Relaxed crystal structures

RbMgBO3 (P213), relaxed in r2SCAN+rVV10:
{"group": "P2_13", "cell": {"a": 6.901}, "sites": [["Rb", "4a", 0.1426, 0.1426, 0.1426], ["Mg", "4a", 0.86, 0.86, 0.86], ["B", "4a", 0.3974, 0.3974, 0.3974], ["O", "12b", 0.4035, 0.2496, 0.5305]]}

RbMgPO4 (Pna21), relaxed in r2SCAN+rVV10:
{"group": "Pn2_1a", "cell": {"a": 8.713, "b": 5.391, "c": 9.26}, "sites": [["Rb", "4a", 0.4974, 0.25, 0.723], ["Mg", "4a", 0.3109, 0.265, 0.0801], ["P", "4a", 0.2045, 0.2649, 0.417], ["O", "4a", 0.2559, 0.3701, 0.2705], ["O", "4a", 0.2692, 1.0014, 0.4402], ["O", "4a", 0.2647, 0.4369, 0.5376], ["O", "4a", 0.0291, 0.2554, 0.4213]]}

Rb2MgGeCl6 (Amm2), relaxed in r2SCAN+rVV10:
{"group": "Amm2", "cell": {"a": 10.175, "b": 7.233, "c": 7.245}, "sites": [["Rb", "4c", 0.2418, 0, 0], ["Mg", "2a", 0, 0, 0.499], ["Ge", "2b", 0.5, 0, 0.4912], ["Cl", "4c", 0.2399, 0, 0.5019], ["Cl", "4d", 0, 0.2499, 0.2498], ["Cl", "4e", 0.5, 0.2399, 0.2643]]}

Rb2MgGeCl6 (Pmc21), relaxed in r2SCAN+rVV10:
{"group": "Pmc2_1", "cell": {"a": 10.336, "b": 7.172, "c": 7.183}, "sites": [["Rb", "4c", 0.2297, 0.2482, 0], ["Mg", "2a", 0, 0.2507, 0.4992], ["Ge", "2b", 0.5, 0.2577, 0.4876], ["Cl", "2a", 0, 0.001, 0.7508], ["Cl", "2a", 0, 0.4988, 0.2487], ["Cl", "2b", 0.5, 0.0877, 0.205], ["Cl", "2b", 0.5, 0.4486, 0.8406], ["Cl", "4c", 0.2387, 0.2505, 0.502]]}

Rb2MgGeCl6 (P21), relaxed in r2SCAN+rVV10:
{"group": "P2_1", "cell": {"a": 7.152, "b": 10.376, "c": 7.136, "beta": 90.02}, "sites": [["Rb", "2a", 0.0202, 0.2504, 0.9952], ["Rb", "2a", 0.5218, 0.25, 0.5053], ["Mg", "2a", 0.0016, 0.0021, 0.5009], ["Ge", "2a", 0.5022, 0.0047, 0.0031], ["Cl", "2a", 0.5048, 0.2325, 0.0261], ["Cl", "2a", 0.9985, 0.2506, 0.4743], ["Cl", "2a", 0.2804, 0.014, 0.705], ["Cl", "2a", 0.7219, 0.9852, 0.2967], ["Cl", "2a", 0.7969, 0.0127, 0.7799], ["Cl", "2a", 0.2055, 0.9871, 0.2214]]}

Rb2MgGeBr6 (P21), relaxed in r2SCAN+rVV10:
{"group": "P2_1", "cell": {"a": 7.603, "b": 10.963, "c": 7.459, "beta": 89.87}, "sites": [["Rb", "2a", 0.0499, 0.25, 0.9863], ["Rb", "2a", 0.5517, 0.2484, 0.52], ["Mg", "2a", 0.0045, 0.0031, 0.5026], ["Ge", "2a", 0.5044, 0.0095, 0.0099], ["Br", "2a", 0.5062, 0.237, 0.0544], ["Br", "2a", 0.001, 0.2499, 0.4503], ["Br", "2a", 0.2926, 0.0234, 0.6982], ["Br", "2a", 0.7121, 0.972, 0.3064], ["Br", "2a", 0.8059, 0.0246, 0.7931], ["Br", "2a", 0.1987, 0.9731, 0.2099]]}

Rb2MgSnCl6 (P21), relaxed in r2SCAN+rVV10:
{"group": "P2_1", "cell": {"a": 7.306, "b": 10.864, "c": 7.139, "beta": 89.8}, "sites": [["Rb", "2a", 0.0413, 0.2487, 0.9895], ["Rb", "2a", 0.5486, 0.25, 0.5164], ["Mg", "2a", 0.0017, 0.0172, 0.4957], ["Sn", "2a", 0.5025, -0.0008, 0.0002], ["Cl", "2a", 0.5055, 0.2485, 0.0449], ["Cl", "2a", -0.0031, 0.244, 0.4572], ["Cl", "2a", 0.291, 0.0208, 0.6753], ["Cl", "2a", 0.7144, 0.9746, 0.3238], ["Cl", "2a", 0.8267, 0.0182, 0.7916], ["Cl", "2a", 0.1793, 0.9749, 0.2092]]}

Rb2MgGeBr6 (Pc), relaxed in r2SCAN+rVV10:
{"group": "Pc", "cell": {"a": 10.793, "b": 7.57, "c": 7.648, "beta": 90.73}, "sites": [["Rb", "2a", 0.23, 0.2548, 0], ["Rb", "2a", 0.7531, 0.2403, -0.0792], ["Mg", "2a", -0.005, 0.2506, 0.459], ["Ge", "2a", 0.4957, 0.2586, 0.44], ["Br", "2a", 0.968, -0.025, 0.6851], ["Br", "2a", 0.0177, 0.5255, 0.2359], ["Br", "2a", 0.5159, 0.0677, 0.1671], ["Br", "2a", 0.4676, 0.4521, 0.7779], ["Br", "2a", 0.2359, 0.2019, 0.4641], ["Br", "2a", 0.7522, 0.3019, 0.4627]]}

Rb2MgGeBr6 (P-3m1), relaxed in r2SCAN+rVV10:
{"group": "P-3m1", "cell": {"a": 7.461, "c": 6.563}, "sites": [["Rb", "2d", "1/3", "2/3", 0.2474], ["Mg", "1a", 0, 0, 0], ["Ge", "1b", 0, 0, 0.5], ["Br", "6i", 0.1679, 0.8321, 0.7627]]}

Rb2MgGeBr6 (P21/c), relaxed in r2SCAN+rVV10:
{"group": "P2_1/c", "cell": {"a": 8.299, "b": 15.609, "c": 9.321, "beta": 90.26}, "sites": [["Rb", "4e", 0.1222, 0.8262, 0.4225], ["Rb", "4e", 0.6328, 0.8307, 0.418], ["Mg", "4e", 0.1215, 0.0579, 0.1583], ["Ge", "4e", 0.6167, 0.062, 0.1633], ["Br", "4e", 0.1214, 0.2041, 0.2865], ["Br", "4e", 0.6214, 0.2095, 0.2925], ["Br", "4e", 0.1186, 0.501, 0.1709], ["Br", "4e", 0.6321, 0.4981, 0.1721], ["Br", "4e", 0.1148, 0.8993, 0.0326], ["Br", "4e", 0.6404, 0.8885, 0.02]]}
